Relaxed structures: I4/mmm In(110) on I4/m Nb21S8(100)

5 cells of In(110) on 1 of Nb21S8(100), with [1-11] along [001]; the film is strained by +1.6% and +0.7% in the plane and −2.0% along its normal. The learned potential PET-MAD placed the film on the substrate, for up to three pairs of terminations. DFT then relaxed up to 6 Å on each side of the interface, with the rest of the substrate held and the rest of the film rigid, and the same atoms of each slab alone.

The interface (25 In, 42 Nb and 16 S atoms), relaxed in r2SCAN+rVV10:
83
Lattice="3.3592 0 0 0 16.8004 0 0 0 40.32" pbc="T T F"
S 1.685 14.486 6.737
Nb 0.006 16.407 6.824
Nb 1.688 5.261 7.261
Nb 1.688 1.814 7.365
Nb 1.685 11.929 7.576
S 1.677 9.428 7.915
S 0.005 3.567 8.009
Nb 0.001 7.48 8.261
Nb 0.007 13.763 8.496
Nb 1.681 15.959 9.039
S 1.68 6.041 9.438
Nb 3.358 10.684 9.435
Nb 0.002 1.374 9.555
Nb 1.68 3.716 10.05
Nb 1.679 8.41 10.357
Nb 1.679 13.024 10.752
Nb 3.358 6.148 11.254
Nb 3.358 15.414 11.271
S 1.678 10.675 11.453
Nb 1.68 0.833 11.774
Nb 0 3.11 12.365
S 1.68 7.324 12.71
Nb 0 9.218 12.661
S 0 13.216 12.672
Nb 1.68 14.839 13.514
Nb 1.68 5.065 13.611
Nb 1.68 11.607 13.739
S 1.68 2.268 13.989
Nb 0 0.325 14.143
Nb 1.68 8.076 15.066
S 0 6.132 15.22
Nb 0 13.594 15.469
Nb 0 3.335 15.598
Nb 0 10.361 15.694
S 0 1.077 16.498
S 1.68 11.985 16.536
Nb 1.68 15.983 16.547
Nb 1.68 5.29 16.843
Nb 3.359 7.564 17.439
S 0 14.506 17.752
Nb 1.679 2.25 17.967
Nb 1.679 9.775 17.972
Nb 0 12.161 18.475
Nb 0 16.792 18.817
Nb 3.357 4.662 19.114
Nb 1.678 7.048 19.658
Nb 1.68 14.566 19.684
S 0 2.32 19.86
Nb 3.357 9.246 20.193
Nb 1.678 11.538 20.714
Nb 1.68 0.817 20.94
S 1.677 4.861 21.024
S 0.001 15.719 21.231
Nb 3.356 3.312 22.048
Nb 3.357 6.472 21.973
Nb 3.357 13.372 22.025
S 3.357 10.744 22.378
Nb 1.677 8.856 22.46
In 1.678 1.591 23.795
In 1.689 15.286 23.774
In 1.683 4.87 24.097
In 1.678 12.341 24.474
In 3.354 7.885 24.733
In 3.302 2.647 26.335
In 1.677 9.979 26.271
In 1.524 16.699 26.396
In 0.034 5.656 26.545
In 0.006 13.737 26.778
In 1.716 1.841 29.002
In 1.716 5.201 29.002
In 1.716 8.561 29.002
In 1.716 11.921 29.002
In 1.716 15.282 29.002
In 0.037 0.153 31.29
In 0.037 3.513 31.29
In 0.037 6.873 31.29
In 0.037 10.233 31.29
In 0.037 13.594 31.29
In 1.717 1.838 33.6
In 1.717 5.198 33.6
In 1.717 8.558 33.6
In 1.717 11.918 33.6
In 1.717 15.278 33.6

The slab of I4/m Nb21S8(100) alone (42 Nb and 16 S atoms), relaxed in r2SCAN+rVV10:
58
Lattice="3.3592 0 0 0 16.8004 0 0 0 28.8" pbc="T T F"
S 1.685 14.486 6.535
Nb 0.006 16.407 6.622
Nb 1.688 5.261 7.058
Nb 1.688 1.814 7.163
Nb 1.685 11.929 7.373
S 1.677 9.428 7.713
S 0.005 3.567 7.807
Nb 0.001 7.48 8.059
Nb 0.007 13.763 8.294
Nb 1.681 15.959 8.837
S 1.68 6.041 9.236
Nb 3.358 10.684 9.233
Nb 0.002 1.374 9.353
Nb 1.68 3.716 9.848
Nb 1.679 8.41 10.155
Nb 1.679 13.024 10.55
Nb 3.358 6.148 11.052
Nb 3.358 15.414 11.068
S 1.678 10.675 11.251
Nb 1.68 0.833 11.572
Nb 0 3.11 12.163
S 1.68 7.324 12.508
Nb 0 9.218 12.459
S 0 13.216 12.47
Nb 1.68 14.839 13.312
Nb 1.68 5.065 13.409
Nb 1.68 11.607 13.537
S 1.68 2.268 13.787
Nb 0 0.325 13.941
Nb 1.68 8.076 14.863
S 0 6.132 15.017
Nb 0 13.594 15.267
Nb 0 3.335 15.395
Nb 0 10.361 15.492
S 0 1.077 16.296
S 1.68 11.985 16.334
Nb 1.68 15.983 16.345
Nb 1.68 5.29 16.641
Nb 0 7.563 17.233
S 0 14.511 17.53
Nb 1.679 2.253 17.751
Nb 1.679 9.771 17.763
Nb 3.359 12.166 18.241
Nb 0 16.797 18.634
Nb 0 4.69 18.939
Nb 1.679 7.019 19.458
Nb 1.679 14.556 19.477
S 0 2.351 19.607
Nb 0 9.232 19.986
Nb 1.68 11.466 20.503
Nb 1.679 0.902 20.745
S 1.68 4.824 20.938
S 0 15.741 21.086
Nb 0.001 13.264 21.465
Nb 0.001 6.544 21.715
Nb 0.001 3.198 21.767
Nb 1.68 8.787 22.14
S 0 10.763 22.314

The strained slab of I4/mmm In(110) alone (25 In atoms), relaxed in r2SCAN+rVV10:
25
Lattice="3.3592 0 0 0 16.8004 0 0 0 22.4" pbc="T T F"
In 1.725 1.886 6.453
In 1.725 5.247 6.453
In 1.725 8.607 6.453
In 1.725 11.967 6.453
In 1.725 15.327 6.453
In 0.046 0.207 8.877
In 0.046 3.567 8.877
In 0.046 6.927 8.877
In 0.046 10.287 8.877
In 0.046 13.647 8.877
In 1.726 1.886 11.2
In 1.726 5.246 11.2
In 1.726 8.606 11.2
In 1.726 11.966 11.2
In 1.726 15.326 11.2
In 0.047 0.198 13.487
In 0.047 3.558 13.487
In 0.047 6.918 13.487
In 0.047 10.278 13.487
In 0.047 13.638 13.487
In 1.727 1.883 15.797
In 1.727 5.243 15.797
In 1.727 8.603 15.797
In 1.727 11.963 15.797
In 1.727 15.323 15.797
